Relaxed structures: R-3m La2GeI2(0001) on F-43m GaSb(111)A

4 cells of La2GeI2(0001) on 4 of GaSb(111)A, with [2-1-10] along [10-1]; the film is strained by −3.5% and −3.5% in the plane and +3.2% along its normal. The learned potential PET-MAD placed the film on the substrate, for up to three pairs of terminations. DFT then relaxed up to 6 Å on each side of the interface, with the rest of the substrate held and the rest of the film rigid, and the same atoms of each slab alone.

The interface (28 Ga, 12 Ge, 24 I, 24 La and 28 Sb atoms), relaxed in r2SCAN+rVV10:
116
Lattice="8.6404 0 0 -4.3202 7.4828 0 0 0 71.68" pbc="T T F"
Sb 4.328 2.41 7.236
Sb -2.087 6.268 7.241
Sb 2.109 6.266 7.246
Ga 0.008 7.478 8.438
Ga 2.681 4.026 8.464
Ga 5.975 4.029 8.463
Ga 4.331 6.895 8.466
Sb 0.008 0.006 11.058
Sb -2.148 3.733 11.059
Sb 2.162 3.735 11.059
Sb 0.007 7.478 11.085
Ga 2.177 1.242 11.953
Ga 6.477 1.24 11.952
Ga 0.006 4.994 11.952
Ga 4.328 4.988 11.967
Sb 2.16 1.247 14.61
Sb 6.48 1.247 14.61
Sb 0 4.989 14.61
Sb 4.32 4.989 14.61
Ga 0 2.494 15.492
Ga 4.32 2.494 15.492
Ga -2.16 6.236 15.492
Ga 2.16 6.236 15.492
Sb 0 2.494 18.137
Sb 4.32 2.494 18.137
Sb -2.16 6.236 18.137
Sb 2.16 6.236 18.137
Ga 0 0 19.019
Ga 4.32 0 19.019
Ga -2.16 3.741 19.019
Ga 2.16 3.741 19.019
Sb 0 0 21.665
Sb 4.32 0 21.665
Sb -2.16 3.741 21.665
Sb 2.16 3.741 21.665
Ga 2.16 1.247 22.547
Ga 6.48 1.247 22.547
Ga 0 4.989 22.547
Ga 4.32 4.989 22.547
Sb 2.16 1.247 25.192
Sb 6.48 1.247 25.192
Sb 0 4.989 25.192
Sb 4.32 4.989 25.192
Ga 2.158 6.237 25.65
Ga 0.027 2.479 26.2
Ga 4.291 2.482 26.203
Ga -2.163 6.268 26.203
Sb 2.161 6.244 28.146
Sb 0.084 2.456 28.966
Sb 4.215 2.455 28.965
Sb -2.17 6.358 28.965
Ga 6.465 3.758 29.134
Ga 2.139 4.139 29.749
Ga 0.34 7.297 29.738
Ga 3.976 7.319 29.745
Sb 2.153 6.257 31.587
I 0.067 0.068 34.433
I 4.351 0.073 34.44
I -2.107 3.803 34.378
I 2.214 3.775 34.444
La 2.217 1.302 36.581
La 6.539 1.308 36.554
La 0.056 5.043 36.555
La 4.382 5.044 36.554
Ge 0.047 2.557 38.289
Ge 4.376 2.557 38.289
Ge -2.108 6.29 38.29
Ge 2.211 6.297 38.276
La 0.046 0.064 40.018
La 4.366 0.064 40.018
La -2.114 3.805 40.018
La 2.206 3.805 40.018
I 2.206 1.311 42.156
I 6.527 1.311 42.156
I 0.046 5.052 42.156
I 4.367 5.052 42.156
I 0.046 2.558 45.588
I 4.367 2.558 45.588
I -2.114 6.3 45.588
I 2.206 6.3 45.588
La 0.046 0.064 47.726
La 4.366 0.064 47.726
La -2.114 3.805 47.726
La 2.206 3.805 47.726
Ge 2.209 1.31 49.455
Ge 6.529 1.31 49.455
Ge 0.049 5.052 49.455
Ge 4.369 5.052 49.455
La 0.046 2.558 51.18
La 4.366 2.558 51.18
La -2.114 6.3 51.18
La 2.206 6.3 51.18
I 0.046 0.064 53.318
I 4.367 0.064 53.318
I -2.114 3.805 53.318
I 2.206 3.805 53.318
I 2.206 1.311 56.75
I 6.527 1.311 56.75
I 0.046 5.053 56.75
I 4.366 5.053 56.75
La 0.046 2.558 58.888
La 4.366 2.558 58.888
La -2.114 6.3 58.888
La 2.206 6.3 58.888
Ge 0.047 0.061 60.626
Ge 4.367 0.061 60.626
Ge -2.113 3.803 60.626
Ge 2.207 3.803 60.626
La 2.203 1.311 62.345
La 6.523 1.311 62.345
La 0.043 5.052 62.345
La 4.363 5.052 62.345
I 0.04 2.56 64.487
I 4.36 2.56 64.487
I -2.12 6.302 64.487
I 2.2 6.302 64.487

The strained slab of R-3m La2GeI2(0001) alone (12 Ge, 24 I and 24 La atoms), relaxed in r2SCAN+rVV10:
60
Lattice="8.6404 0 0 -4.3202 7.4828 0 0 0 43.2" pbc="T T F"
I 0.065 0.064 6.568
I 4.385 0.064 6.568
I -2.095 3.806 6.568
I 2.225 3.806 6.568
La 2.23 1.308 8.703
La 6.551 1.308 8.703
La 0.07 5.05 8.703
La 4.391 5.05 8.703
Ge 0.066 2.557 10.436
Ge 4.386 2.557 10.436
Ge -2.095 6.299 10.436
Ge 2.226 6.299 10.436
La 0.061 0.066 12.165
La 4.381 0.066 12.165
La -2.099 3.808 12.165
La 2.221 3.808 12.165
I 2.222 1.313 14.303
I 6.542 1.313 14.303
I 0.062 5.055 14.303
I 4.382 5.055 14.303
I 0.062 2.561 17.735
I 4.382 2.561 17.735
I -2.098 6.302 17.735
I 2.222 6.302 17.735
La 0.061 0.067 19.872
La 4.381 0.067 19.872
La -2.099 3.808 19.872
La 2.221 3.808 19.872
Ge 2.224 1.313 21.601
Ge 6.544 1.313 21.601
Ge 0.064 5.054 21.601
Ge 4.384 5.054 21.601
La 0.061 2.561 23.326
La 4.381 2.561 23.326
La -2.099 6.302 23.326
La 2.221 6.302 23.326
I 0.062 0.066 25.465
I 4.382 0.066 25.465
I -2.098 3.808 25.465
I 2.222 3.808 25.465
I 2.222 1.314 28.896
I 6.542 1.314 28.896
I 0.062 5.055 28.896
I 4.382 5.055 28.896
La 0.061 2.561 31.034
La 4.381 2.561 31.034
La -2.099 6.302 31.034
La 2.221 6.302 31.034
Ge 0.062 0.064 32.773
Ge 4.383 0.064 32.773
Ge -2.098 3.805 32.773
Ge 2.222 3.805 32.773
La 2.218 1.313 34.492
La 6.538 1.313 34.492
La 0.058 5.055 34.492
La 4.378 5.055 34.492
I 0.055 2.563 36.633
I 4.376 2.563 36.633
I -2.105 6.304 36.633
I 2.216 6.304 36.633
